Relaxed structures from a DFT study of the Si vacancy on Ni/Si-terminated MnP-type NiSi(010)

They can include metastable forms and reference structures, such as a clean host or a free molecule. Learned potentials proposed many of the starting structures, and made any amorphous part.

A slab (Ni48Si47), relaxed in r2SCAN with the first 48 atoms held:
95
Lattice="10.2218 5.5701 0 0 11.1402 0 0 0 23" pbc="T T F"
Ni 0.039 1.733 6.5
Si 3.469 3.249 6.5
Si 0.914 5.106 6.5
Si 6.025 5.106 6.5
Ni 2.595 6.622 6.5
Ni 7.706 6.622 6.5
Ni 0.039 7.303 6.5
Ni 5.15 7.303 6.5
Si 3.469 8.819 6.5
Si 8.58 8.819 6.5
Si 0.914 10.676 6.5
Si 6.025 10.676 6.5
Ni 2.595 12.192 6.5
Ni 7.706 12.193 6.5
Ni 5.15 12.873 6.5
Si 8.58 14.389 6.5
Si 1.642 2.321 8.172
Ni 5.072 3.837 8.172
Ni 2.516 4.518 8.172
Ni 7.627 4.518 8.172
Si 4.197 6.034 8.172
Si 9.308 6.034 8.172
Si 1.642 7.891 8.172
Si 6.753 7.891 8.172
Ni 5.072 9.407 8.172
Ni 10.183 9.407 8.172
Ni 2.516 10.088 8.172
Ni 7.627 10.088 8.172
Si 4.197 11.604 8.172
Si 9.308 11.604 8.172
Si 6.753 13.461 8.172
Ni 10.183 14.978 8.172
Ni 0.039 1.733 9.844
Si 3.469 3.249 9.844
Si 0.914 5.106 9.844
Si 6.025 5.106 9.844
Ni 2.595 6.622 9.844
Ni 7.706 6.622 9.844
Ni 0.039 7.303 9.844
Ni 5.15 7.303 9.844
Si 3.469 8.819 9.844
Si 8.58 8.819 9.844
Si 0.914 10.676 9.844
Si 6.025 10.676 9.844
Ni 2.595 12.192 9.844
Ni 7.706 12.193 9.844
Ni 5.15 12.873 9.844
Si 8.58 14.389 9.844
Si 1.645 2.329 11.522
Ni 5.065 3.837 11.518
Ni 2.525 4.528 11.472
Ni 7.607 4.502 11.523
Si 4.215 6.033 11.526
Si 9.281 6.022 11.512
Si 1.622 7.89 11.513
Si 6.734 7.909 11.502
Ni 5.057 9.425 11.469
Ni 10.171 9.407 11.495
Ni 2.504 10.068 11.502
Ni 7.624 10.096 11.497
Si 4.174 11.601 11.498
Si 9.326 11.603 11.536
Si 6.758 13.46 11.522
Ni 10.18 14.983 11.51
Ni 0.022 1.755 13.08
Si 3.386 3.209 13.146
Si 1.011 5.044 13.137
Ni 2.628 6.633 13.109
Ni 7.658 6.633 13.14
Ni 5.181 7.311 13.125
Si 6.014 10.706 13.141
Ni 2.646 12.219 13.122
Ni 5.151 12.867 13.13
Si 5.923 5.161 13.242
Ni 0.051 7.265 13.212
Si 3.478 8.757 13.165
Si 8.566 8.81 13.199
Si 0.913 10.791 13.159
Ni 7.717 12.188 13.202
Si 8.606 14.347 13.181
Ni 4.946 3.761 14.621
Ni 7.606 4.555 14.626
Ni 5.033 9.426 14.648
Ni 10.2 9.385 14.624
Ni 2.492 10.134 14.59
Si 9.321 6.076 14.746
Si 6.711 7.966 14.745
Ni 7.52 10.068 14.698
Si 4.208 11.521 14.723
Si 6.758 13.59 14.74
Ni 10.133 15.073 14.653
Si 1.688 8.098 14.805
Si 3.107 4.982 14.9
Si 9.233 11.435 14.869
Ni 1.199 6.017 15.157

A slab (Ni48Si47), relaxed in r2SCAN with the first 48 atoms held:
95
Lattice="10.2218 5.5701 0 0 11.1402 0 0 0 23" pbc="T T F"
Ni 0.039 1.733 6.5
Si 3.469 3.249 6.5
Si 0.914 5.106 6.5
Si 6.025 5.106 6.5
Ni 2.595 6.622 6.5
Ni 7.706 6.622 6.5
Ni 0.039 7.303 6.5
Ni 5.15 7.303 6.5
Si 3.469 8.819 6.5
Si 8.58 8.819 6.5
Si 0.914 10.676 6.5
Si 6.025 10.676 6.5
Ni 2.595 12.192 6.5
Ni 7.706 12.193 6.5
Ni 5.15 12.873 6.5
Si 8.58 14.389 6.5
Si 1.642 2.321 8.172
Ni 5.072 3.837 8.172
Ni 2.516 4.518 8.172
Ni 7.627 4.518 8.172
Si 4.197 6.034 8.172
Si 9.308 6.034 8.172
Si 1.642 7.891 8.172
Si 6.753 7.891 8.172
Ni 5.072 9.407 8.172
Ni 10.183 9.407 8.172
Ni 2.516 10.088 8.172
Ni 7.627 10.088 8.172
Si 4.197 11.604 8.172
Si 9.308 11.604 8.172
Si 6.753 13.461 8.172
Ni 10.183 14.978 8.172
Ni 0.039 1.733 9.844
Si 3.469 3.249 9.844
Si 0.914 5.106 9.844
Si 6.025 5.106 9.844
Ni 2.595 6.622 9.844
Ni 7.706 6.622 9.844
Ni 0.039 7.303 9.844
Ni 5.15 7.303 9.844
Si 3.469 8.819 9.844
Si 8.58 8.819 9.844
Si 0.914 10.676 9.844
Si 6.025 10.676 9.844
Ni 2.595 12.192 9.844
Ni 7.706 12.193 9.844
Ni 5.15 12.873 9.844
Si 8.58 14.389 9.844
Si 1.673 2.326 11.54
Ni 5.042 3.829 11.539
Ni 2.512 4.51 11.48
Ni 7.62 4.508 11.49
Si 4.202 6 11.483
Si 9.311 6.019 11.505
Si 1.616 7.914 11.489
Si 6.762 7.925 11.49
Ni 5.062 9.428 11.488
Ni 10.184 9.404 11.493
Ni 2.507 10.09 11.472
Ni 7.617 10.101 11.503
Si 4.183 11.624 11.528
Si 9.301 11.6 11.521
Si 6.729 13.453 11.543
Ni 10.173 14.987 11.511
Ni 0.053 1.729 13.096
Ni 7.706 6.634 13.112
Ni 2.593 6.651 13.053
Ni 5.147 7.313 13.076
Si 3.461 8.8 13.133
Si 0.975 5.084 13.157
Si 6.028 5.153 13.151
Ni 0.034 7.259 13.181
Si 8.588 8.79 13.171
Si 0.944 10.739 13.188
Si 6.019 10.684 13.197
Ni 2.638 12.198 13.163
Ni 7.69 12.205 13.223
Ni 5.104 12.877 13.234
Si 8.597 14.377 13.185
Si 3.316 3.234 13.327
Ni 10.21 9.38 14.627
Ni 5.005 3.941 14.658
Ni 7.624 4.597 14.666
Ni 2.51 4.727 14.734
Ni 5.029 9.34 14.681
Ni 2.482 10.026 14.673
Ni 7.571 10.03 14.693
Si 9.337 11.415 14.743
Si 6.729 13.661 14.731
Ni 10.173 14.988 14.659
Si 9.385 6.025 14.762
Si 4.242 6.112 14.791
Si 1.69 7.91 14.76
Si 6.757 7.895 14.781
Si 4.172 11.441 14.753

A slab (Ni48Si47), relaxed in r2SCAN with the first 48 atoms held:
95
Lattice="10.2218 5.5701 0 0 11.1402 0 0 0 23" pbc="T T F"
Ni 0.039 1.733 6.5
Si 3.469 3.249 6.5
Si 0.914 5.106 6.5
Si 6.025 5.106 6.5
Ni 2.595 6.622 6.5
Ni 7.706 6.622 6.5
Ni 0.039 7.303 6.5
Ni 5.15 7.303 6.5
Si 3.469 8.819 6.5
Si 8.58 8.819 6.5
Si 0.914 10.676 6.5
Si 6.025 10.676 6.5
Ni 2.595 12.192 6.5
Ni 7.706 12.193 6.5
Ni 5.15 12.873 6.5
Si 8.58 14.389 6.5
Si 1.642 2.321 8.172
Ni 5.072 3.837 8.172
Ni 2.516 4.518 8.172
Ni 7.627 4.518 8.172
Si 4.197 6.034 8.172
Si 9.308 6.034 8.172
Si 1.642 7.891 8.172
Si 6.753 7.891 8.172
Ni 5.072 9.407 8.172
Ni 10.183 9.407 8.172
Ni 2.516 10.088 8.172
Ni 7.627 10.088 8.172
Si 4.197 11.604 8.172
Si 9.308 11.604 8.172
Si 6.753 13.461 8.172
Ni 10.183 14.978 8.172
Ni 0.039 1.733 9.844
Si 3.469 3.249 9.844
Si 0.914 5.106 9.844
Si 6.025 5.106 9.844
Ni 2.595 6.622 9.844
Ni 7.706 6.622 9.844
Ni 0.039 7.303 9.844
Ni 5.15 7.303 9.844
Si 3.469 8.819 9.844
Si 8.58 8.819 9.844
Si 0.914 10.676 9.844
Si 6.025 10.676 9.844
Ni 2.595 12.192 9.844
Ni 7.706 12.193 9.844
Ni 5.15 12.873 9.844
Si 8.58 14.389 9.844
Si 1.652 2.34 11.516
Ni 5.063 3.854 11.48
Ni 2.541 4.521 11.511
Si 4.236 6.025 11.549
Si 9.265 6.051 11.547
Si 1.631 7.898 11.508
Si 6.723 7.862 11.526
Ni 5.056 9.402 11.464
Ni 10.17 9.396 11.512
Ni 2.496 10.073 11.51
Ni 7.62 10.075 11.472
Si 4.141 11.581 11.469
Si 9.354 11.573 11.516
Si 6.776 13.51 11.46
Ni 10.187 14.999 11.508
Ni 7.588 4.528 11.556
Ni 5.15 12.861 12.923
Ni 2.628 6.657 13.088
Si 5.997 10.742 13.082
Ni 7.726 12.174 13.052
Si 8.603 14.305 13.116
Si 1.032 5.064 13.156
Ni 7.616 6.615 13.246
Ni 0.077 7.28 13.157
Ni 5.179 7.267 13.185
Ni 10.213 7.338 13.196
Si 3.529 8.775 13.174
Si 8.501 8.809 13.184
Si 0.94 10.759 13.183
Ni 2.594 12.301 13.189
Si 3.558 3.366 13.284
Si 5.811 5.045 13.422
Si 1.631 2.719 14.637
Ni 7.604 4.402 14.617
Ni 2.581 10.195 14.595
Ni 10.169 14.959 14.636
Si 9.267 5.884 14.701
Ni 10.041 9.527 14.653
Ni 5.032 9.555 14.658
Ni 7.498 10.139 14.663
Ni 5.263 3.247 14.777
Si 6.659 8.046 14.775
Si 1.814 8.094 14.784
Si 4.332 11.776 14.757
Si 9.079 11.691 14.976
Si 7.188 13.321 15.019
Ni 1.033 6.088 15.143

A slab (Ni48Si47), relaxed in r2SCAN with the first 48 atoms held:
95
Lattice="10.2218 5.5701 0 0 11.1402 0 0 0 23" pbc="T T F"
Ni 0.039 1.733 6.5
Si 3.469 3.249 6.5
Si 0.914 5.106 6.5
Si 6.025 5.106 6.5
Ni 2.595 6.622 6.5
Ni 7.706 6.622 6.5
Ni 0.039 7.303 6.5
Ni 5.15 7.303 6.5
Si 3.469 8.819 6.5
Si 8.58 8.819 6.5
Si 0.914 10.676 6.5
Si 6.025 10.676 6.5
Ni 2.595 12.192 6.5
Ni 7.706 12.193 6.5
Ni 5.15 12.873 6.5
Si 8.58 14.389 6.5
Si 1.642 2.321 8.172
Ni 5.072 3.837 8.172
Ni 2.516 4.518 8.172
Ni 7.627 4.518 8.172
Si 4.197 6.034 8.172
Si 9.308 6.034 8.172
Si 1.642 7.891 8.172
Si 6.753 7.891 8.172
Ni 5.072 9.407 8.172
Ni 10.183 9.407 8.172
Ni 2.516 10.088 8.172
Ni 7.627 10.088 8.172
Si 4.197 11.604 8.172
Si 9.308 11.604 8.172
Si 6.753 13.461 8.172
Ni 10.183 14.978 8.172
Ni 0.039 1.733 9.844
Si 3.469 3.249 9.844
Si 0.914 5.106 9.844
Si 6.025 5.106 9.844
Ni 2.595 6.622 9.844
Ni 7.706 6.622 9.844
Ni 0.039 7.303 9.844
Ni 5.15 7.303 9.844
Si 3.469 8.819 9.844
Si 8.58 8.819 9.844
Si 0.914 10.676 9.844
Si 6.025 10.676 9.844
Ni 2.595 12.192 9.844
Ni 7.706 12.193 9.844
Ni 5.15 12.873 9.844
Si 8.58 14.389 9.844
Ni 5.106 3.82 11.418
Si 1.686 2.344 11.494
Ni 2.522 4.547 11.511
Ni 7.609 4.51 11.528
Si 4.217 6.027 11.525
Si 9.281 6.008 11.486
Si 1.604 7.894 11.511
Si 6.732 7.882 11.508
Ni 5.064 9.431 11.512
Ni 10.172 9.415 11.499
Ni 2.508 10.066 11.506
Ni 7.609 10.078 11.467
Si 4.173 11.605 11.52
Si 9.284 11.605 11.513
Si 6.779 13.449 11.533
Ni 10.145 14.967 11.522
Ni 0.017 1.728 13.061
Ni 2.564 6.607 13.082
Ni 5.198 7.282 13.13
Si 8.534 8.792 13.134
Si 0.896 10.71 13.147
Ni 5.167 12.893 13.108
Si 5.982 5.139 13.222
Si 0.802 5.189 13.238
Ni 7.713 6.642 13.181
Si 3.465 8.732 13.184
Si 6.037 10.753 13.162
Ni 2.581 12.152 13.152
Ni 7.737 12.196 13.172
Ni 10.2 12.855 13.217
Si 8.459 14.348 13.265
Si 3.961 3.767 13.354
Ni 1.863 3.347 13.584
Ni 5.043 9.377 14.604
Ni 10.13 14.981 14.629
Ni 7.585 4.61 14.701
Si 1.644 7.968 14.723
Ni 9.999 9.333 14.728
Ni 2.437 10.08 14.675
Ni 7.545 10.057 14.672
Si 4.249 11.431 14.74
Si 6.754 7.96 14.767
Si 9.22 11.476 14.818
Si 9.43 6.005 14.857
Si 5.753 3.302 14.982
Si 1.293 1.814 15.125
Ni 3.641 2.339 15.071

A slab (Ni48Si47), relaxed in r2SCAN with the first 48 atoms held:
95
Lattice="10.2218 5.5701 0 0 11.1402 0 0 0 23" pbc="T T F"
Ni 0.039 1.733 6.5
Si 3.469 3.249 6.5
Si 0.914 5.106 6.5
Si 6.025 5.106 6.5
Ni 2.595 6.622 6.5
Ni 7.706 6.622 6.5
Ni 0.039 7.303 6.5
Ni 5.15 7.303 6.5
Si 3.469 8.819 6.5
Si 8.58 8.819 6.5
Si 0.914 10.676 6.5
Si 6.025 10.676 6.5
Ni 2.595 12.192 6.5
Ni 7.706 12.193 6.5
Ni 5.15 12.873 6.5
Si 8.58 14.389 6.5
Si 1.642 2.321 8.172
Ni 5.072 3.837 8.172
Ni 2.516 4.518 8.172
Ni 7.627 4.518 8.172
Si 4.197 6.034 8.172
Si 9.308 6.034 8.172
Si 1.642 7.891 8.172
Si 6.753 7.891 8.172
Ni 5.072 9.407 8.172
Ni 10.183 9.407 8.172
Ni 2.516 10.088 8.172
Ni 7.627 10.088 8.172
Si 4.197 11.604 8.172
Si 9.308 11.604 8.172
Si 6.753 13.461 8.172
Ni 10.183 14.978 8.172
Ni 0.039 1.733 9.844
Si 3.469 3.249 9.844
Si 0.914 5.106 9.844
Si 6.025 5.106 9.844
Ni 2.595 6.622 9.844
Ni 7.706 6.622 9.844
Ni 0.039 7.303 9.844
Ni 5.15 7.303 9.844
Si 3.469 8.819 9.844
Si 8.58 8.819 9.844
Si 0.914 10.676 9.844
Si 6.025 10.676 9.844
Ni 2.595 12.192 9.844
Ni 7.706 12.193 9.844
Ni 5.15 12.873 9.844
Si 8.58 14.389 9.844
Si 1.639 2.323 11.543
Ni 5.067 3.844 11.514
Ni 2.548 4.522 11.481
Ni 7.587 4.506 11.524
Si 4.248 6.031 11.533
Si 9.26 6.001 11.49
Si 1.638 7.914 11.504
Si 6.771 7.908 11.52
Ni 5.066 9.42 11.455
Ni 10.157 9.395 11.508
Ni 2.514 10.082 11.508
Ni 7.62 10.081 11.517
Si 4.169 11.616 11.507
Si 9.279 11.617 11.503
Si 6.749 13.469 11.505
Ni 10.173 14.972 11.507
Si 0.928 5.268 12.946
Ni 2.668 6.665 13.066
Ni 5.217 7.33 13.128
Ni 10.196 7.252 13.063
Si 5.984 10.704 13.124
Ni 5.176 12.858 13.133
Si 3.516 3.222 13.186
Ni 7.67 6.656 13.206
Ni 0.028 7.308 13.179
Si 3.509 8.777 13.176
Si 0.938 10.747 13.164
Ni 2.63 12.231 13.164
Ni 7.695 12.195 13.157
Si 8.564 14.348 13.174
Si 5.92 5.17 13.291
Si 8.701 8.882 13.326
Ni 1.409 3.408 13.909
Ni 2.501 10.108 14.629
Ni 10.154 14.994 14.634
Ni 5.041 3.749 14.724
Ni 7.587 4.493 14.66
Si 9.313 5.945 14.692
Si 6.733 8.048 14.735
Ni 5.031 9.457 14.683
Ni 7.507 10.156 14.683
Si 1.732 8.025 14.801
Si 4.21 11.548 14.759
Si 6.812 13.486 14.827
Si 9.222 11.488 14.881
Ni 1.221 5.909 15.043
Si 3.032 4.691 15.1

A slab (Ni48Si47), relaxed in r2SCAN with the first 48 atoms held:
95
Lattice="10.2218 5.5701 0 0 11.1402 0 0 0 23" pbc="T T F"
Ni 0.039 1.733 6.5
Si 3.469 3.249 6.5
Si 0.914 5.106 6.5
Si 6.025 5.106 6.5
Ni 2.595 6.622 6.5
Ni 7.706 6.622 6.5
Ni 0.039 7.303 6.5
Ni 5.15 7.303 6.5
Si 3.469 8.819 6.5
Si 8.58 8.819 6.5
Si 0.914 10.676 6.5
Si 6.025 10.676 6.5
Ni 2.595 12.192 6.5
Ni 7.706 12.193 6.5
Ni 5.15 12.873 6.5
Si 8.58 14.389 6.5
Si 1.642 2.321 8.172
Ni 5.072 3.837 8.172
Ni 2.516 4.518 8.172
Ni 7.627 4.518 8.172
Si 4.197 6.034 8.172
Si 9.308 6.034 8.172
Si 1.642 7.891 8.172
Si 6.753 7.891 8.172
Ni 5.072 9.407 8.172
Ni 10.183 9.407 8.172
Ni 2.516 10.088 8.172
Ni 7.627 10.088 8.172
Si 4.197 11.604 8.172
Si 9.308 11.604 8.172
Si 6.753 13.461 8.172
Ni 10.183 14.978 8.172
Ni 0.039 1.733 9.844
Si 3.469 3.249 9.844
Si 0.914 5.106 9.844
Si 6.025 5.106 9.844
Ni 2.595 6.622 9.844
Ni 7.706 6.622 9.844
Ni 0.039 7.303 9.844
Ni 5.15 7.303 9.844
Si 3.469 8.819 9.844
Si 8.58 8.819 9.844
Si 0.914 10.676 9.844
Si 6.025 10.676 9.844
Ni 2.595 12.192 9.844
Ni 7.706 12.193 9.844
Ni 5.15 12.873 9.844
Si 8.58 14.389 9.844
Ni 5.036 3.844 11.523
Ni 2.506 4.518 11.495
Ni 7.623 4.529 11.487
Si 4.18 6.027 11.51
Si 9.302 6.034 11.508
Si 1.62 7.878 11.523
Si 6.781 7.927 11.506
Ni 5.054 9.402 11.472
Ni 2.508 10.073 11.488
Ni 7.62 10.093 11.472
Si 4.175 11.622 11.519
Si 9.353 11.568 11.515
Si 6.708 13.497 11.479
Ni 10.186 14.996 11.512
Si 1.676 2.329 11.552
Ni 10.191 9.406 11.561
Ni 7.675 12.173 13.011
Ni 0.031 1.741 13.088
Si 6.047 5.151 13.137
Ni 2.591 6.636 13.145
Ni 0.025 7.271 13.145
Ni 5.164 7.305 13.129
Si 3.464 8.78 13.141
Si 5.987 10.684 13.125
Si 8.57 14.323 13.127
Ni 7.717 6.686 13.172
Si 8.637 8.899 13.241
Si 0.946 10.757 13.183
Ni 2.658 12.211 13.165
Ni 5.155 12.862 13.202
Si 3.409 3.226 13.266
Si 0.935 5.01 13.272
Ni 7.618 4.52 14.614
Ni 2.508 10.1 14.641
Ni 10.133 14.963 14.631
Ni 5.112 3.852 14.651
Ni 2.649 4.687 14.74
Si 9.344 5.955 14.707
Ni 5.011 9.384 14.674
Ni 7.493 10.148 14.676
Si 4.38 6.013 14.845
Si 1.725 8.043 14.81
Si 6.755 7.988 14.793
Si 4.226 11.5 14.77
Si 6.859 13.503 14.826
Si 8.83 11.96 15.003
Ni 0.779 6.13 15.212

A slab (Ni48Si47), relaxed in r2SCAN with the first 48 atoms held:
95
Lattice="10.2218 5.5701 0 0 11.1402 0 0 0 23" pbc="T T F"
Ni 0.039 1.733 6.5
Si 3.469 3.249 6.5
Si 0.914 5.106 6.5
Si 6.025 5.106 6.5
Ni 2.595 6.622 6.5
Ni 7.706 6.622 6.5
Ni 0.039 7.303 6.5
Ni 5.15 7.303 6.5
Si 3.469 8.819 6.5
Si 8.58 8.819 6.5
Si 0.914 10.676 6.5
Si 6.025 10.676 6.5
Ni 2.595 12.192 6.5
Ni 7.706 12.193 6.5
Ni 5.15 12.873 6.5
Si 8.58 14.389 6.5
Si 1.642 2.321 8.172
Ni 5.072 3.837 8.172
Ni 2.516 4.518 8.172
Ni 7.627 4.518 8.172
Si 4.197 6.034 8.172
Si 9.308 6.034 8.172
Si 1.642 7.891 8.172
Si 6.753 7.891 8.172
Ni 5.072 9.407 8.172
Ni 10.183 9.407 8.172
Ni 2.516 10.088 8.172
Ni 7.627 10.088 8.172
Si 4.197 11.604 8.172
Si 9.308 11.604 8.172
Si 6.753 13.461 8.172
Ni 10.183 14.978 8.172
Ni 0.039 1.733 9.844
Si 3.469 3.249 9.844
Si 0.914 5.106 9.844
Si 6.025 5.106 9.844
Ni 2.595 6.622 9.844
Ni 7.706 6.622 9.844
Ni 0.039 7.303 9.844
Ni 5.15 7.303 9.844
Si 3.469 8.819 9.844
Si 8.58 8.819 9.844
Si 0.914 10.676 9.844
Si 6.025 10.676 9.844
Ni 2.595 12.192 9.844
Ni 7.706 12.193 9.844
Ni 5.15 12.873 9.844
Si 8.58 14.389 9.844
Ni 2.543 10.1 11.426
Si 1.619 2.313 11.516
Ni 5.06 3.854 11.477
Ni 2.505 4.507 11.49
Ni 7.615 4.534 11.526
Si 4.177 6.05 11.518
Si 9.312 6.048 11.533
Si 1.684 7.914 11.539
Si 6.72 7.883 11.532
Ni 5.037 9.4 11.52
Ni 10.18 9.421 11.509
Ni 7.617 10.077 11.493
Si 4.189 11.593 11.489
Si 9.296 11.589 11.49
Si 6.773 13.506 11.479
Ni 10.184 14.975 11.541
Si 3.456 3.199 13.121
Ni 0.035 7.321 13.061
Si 6.005 10.726 13.104
Ni 2.59 12.214 13.111
Ni 7.695 12.207 13.117
Ni 5.162 12.885 13.06
Ni 0.068 1.756 13.162
Si 5.984 5.09 13.21
Si 0.929 5.203 13.161
Ni 7.634 6.634 13.187
Ni 2.64 6.651 13.158
Ni 5.098 7.289 13.225
Si 8.585 8.767 13.171
Si 8.505 14.295 13.247
Si 1.31 10.249 13.264
Si 3.369 8.831 13.378
Ni 9.425 16.238 13.683
Ni 2.463 4.515 14.628
Ni 10.117 9.484 14.639
Ni 7.588 10.155 14.629
Ni 4.934 3.764 14.7
Ni 7.377 4.324 14.749
Si 6.769 8.02 14.74
Ni 5.096 9.485 14.668
Si 9.334 11.595 14.719
Si 1.643 2.473 14.763
Si 4.17 5.899 14.783
Ni 2.786 10.473 14.913
Si 6.606 13.322 14.911
Si 4.66 11.702 15.016
Si 0.705 11.521 15.201

A slab (Ni48Si47), relaxed in r2SCAN with the first 48 atoms held:
95
Lattice="10.2218 5.5701 0 0 11.1402 0 0 0 23" pbc="T T F"
Ni 0.039 1.733 6.5
Si 3.469 3.249 6.5
Si 0.914 5.106 6.5
Si 6.025 5.106 6.5
Ni 2.595 6.622 6.5
Ni 7.706 6.622 6.5
Ni 0.039 7.303 6.5
Ni 5.15 7.303 6.5
Si 3.469 8.819 6.5
Si 8.58 8.819 6.5
Si 0.914 10.676 6.5
Si 6.025 10.676 6.5
Ni 2.595 12.192 6.5
Ni 7.706 12.193 6.5
Ni 5.15 12.873 6.5
Si 8.58 14.389 6.5
Si 1.642 2.321 8.172
Ni 5.072 3.837 8.172
Ni 2.516 4.518 8.172
Ni 7.627 4.518 8.172
Si 4.197 6.034 8.172
Si 9.308 6.034 8.172
Si 1.642 7.891 8.172
Si 6.753 7.891 8.172
Ni 5.072 9.407 8.172
Ni 10.183 9.407 8.172
Ni 2.516 10.088 8.172
Ni 7.627 10.088 8.172
Si 4.197 11.604 8.172
Si 9.308 11.604 8.172
Si 6.753 13.461 8.172
Ni 10.183 14.978 8.172
Ni 0.039 1.733 9.844
Si 3.469 3.249 9.844
Si 0.914 5.106 9.844
Si 6.025 5.106 9.844
Ni 2.595 6.622 9.844
Ni 7.706 6.622 9.844
Ni 0.039 7.303 9.844
Ni 5.15 7.303 9.844
Si 3.469 8.819 9.844
Si 8.58 8.819 9.844
Si 0.914 10.676 9.844
Si 6.025 10.676 9.844
Ni 2.595 12.192 9.844
Ni 7.706 12.193 9.844
Ni 5.15 12.873 9.844
Si 8.58 14.389 9.844
Si 4.206 11.534 11.442
Si 1.588 2.328 11.474
Ni 5.067 3.859 11.496
Ni 2.516 4.547 11.472
Ni 7.598 4.534 11.547
Si 4.219 6.053 11.547
Si 1.651 7.868 11.537
Si 6.76 7.873 11.549
Ni 5.079 9.4 11.494
Ni 10.157 9.41 11.486
Ni 2.508 10.03 11.491
Ni 7.624 10.064 11.547
Si 9.282 11.604 11.504
Si 6.776 13.499 11.496
Ni 10.175 14.975 11.489
Si 9.28 6.061 11.57
Si 3.404 3.133 12.996
Ni 2.622 12.118 12.954
Ni 5.154 12.862 13.012
Si 0.923 5.156 13.083
Si 0.901 10.712 13.147
Ni 0.092 1.741 13.212
Ni 2.622 6.594 13.223
Ni 0.033 7.295 13.152
Ni 5.177 7.319 13.171
Si 3.495 8.78 13.216
Si 5.985 10.744 13.178
Ni 7.699 12.214 13.167
Si 8.585 14.377 13.18
Ni 7.65 6.647 13.269
Si 8.669 8.822 13.287
Si 5.843 5.123 13.352
Ni 2.469 10.146 14.637
Ni 4.751 3.619 14.69
Ni 0.233 3.874 14.698
Ni 7.574 4.523 14.656
Si 6.663 8.136 14.707
Ni 4.97 9.6 14.726
Ni 7.588 10.168 14.668
Si 9.382 11.467 14.746
Si 6.677 13.586 14.689
Ni 10.149 14.981 14.672
Si 2.601 4.66 14.84
Si 9.348 5.955 14.772
Si 1.663 8.006 14.754
Si 4.062 11.781 14.802
Ni 2.391 2.394 14.873

A slab (Ni48Si47), relaxed in r2SCAN with the first 48 atoms held:
95
Lattice="10.2218 5.5701 0 0 11.1402 0 0 0 23" pbc="T T F"
Ni 0.039 1.733 6.5
Si 3.469 3.249 6.5
Si 0.914 5.106 6.5
Si 6.025 5.106 6.5
Ni 2.595 6.622 6.5
Ni 7.706 6.622 6.5
Ni 0.039 7.303 6.5
Ni 5.15 7.303 6.5
Si 3.469 8.819 6.5
Si 8.58 8.819 6.5
Si 0.914 10.676 6.5
Si 6.025 10.676 6.5
Ni 2.595 12.192 6.5
Ni 7.706 12.193 6.5
Ni 5.15 12.873 6.5
Si 8.58 14.389 6.5
Si 1.642 2.321 8.172
Ni 5.072 3.837 8.172
Ni 2.516 4.518 8.172
Ni 7.627 4.518 8.172
Si 4.197 6.034 8.172
Si 9.308 6.034 8.172
Si 1.642 7.891 8.172
Si 6.753 7.891 8.172
Ni 5.072 9.407 8.172
Ni 10.183 9.407 8.172
Ni 2.516 10.088 8.172
Ni 7.627 10.088 8.172
Si 4.197 11.604 8.172
Si 9.308 11.604 8.172
Si 6.753 13.461 8.172
Ni 10.183 14.978 8.172
Ni 0.039 1.733 9.844
Si 3.469 3.249 9.844
Si 0.914 5.106 9.844
Si 6.025 5.106 9.844
Ni 2.595 6.622 9.844
Ni 7.706 6.622 9.844
Ni 0.039 7.303 9.844
Ni 5.15 7.303 9.844
Si 3.469 8.819 9.844
Si 8.58 8.819 9.844
Si 0.914 10.676 9.844
Si 6.025 10.676 9.844
Ni 2.595 12.192 9.844
Ni 7.706 12.193 9.844
Ni 5.15 12.873 9.844
Si 8.58 14.389 9.844
Si 1.615 2.368 11.441
Si 4.208 11.536 11.432
Ni 5.06 3.864 11.491
Ni 2.513 4.561 11.477
Si 9.244 6.038 11.538
Si 1.643 7.858 11.549
Ni 5.081 9.407 11.507
Ni 10.162 9.44 11.499
Ni 2.516 10.037 11.463
Si 9.303 11.633 11.541
Si 6.811 13.51 11.502
Ni 10.16 14.942 11.466
Ni 7.588 4.519 11.559
Si 4.206 6.066 11.564
Si 6.743 7.871 11.556
Ni 7.642 10.064 11.568
Ni 2.63 12.146 12.922
Si 3.393 3.139 13.018
Si 0.911 10.703 12.995
Ni 5.169 12.888 12.957
Ni 0.1 1.728 13.062
Si 0.982 5.136 13.14
Ni 7.629 6.594 13.198
Ni 5.133 7.328 13.198
Si 3.466 8.852 13.249
Si 6.003 10.781 13.156
Ni 7.739 12.245 13.203
Ni 2.599 6.668 13.267
Ni 0.045 7.321 13.261
Si 8.652 8.741 13.274
Si 8.629 14.459 13.278
Si 5.803 5.098 13.357
Ni 7.561 10.121 14.631
Ni 4.728 3.547 14.729
Ni 0.287 3.706 14.671
Ni 7.474 4.473 14.705
Si 6.67 8.07 14.69
Ni 4.986 9.614 14.698
Ni 2.449 10.352 14.717
Si 9.399 11.315 14.716
Si 6.657 13.54 14.744
Ni 10.191 15.295 14.739
Si 1.628 8.182 14.78
Si 4.224 11.851 14.826
Si 2.578 4.538 14.924
Ni 2.452 2.216 15.024
Si 0.677 0.826 15.095
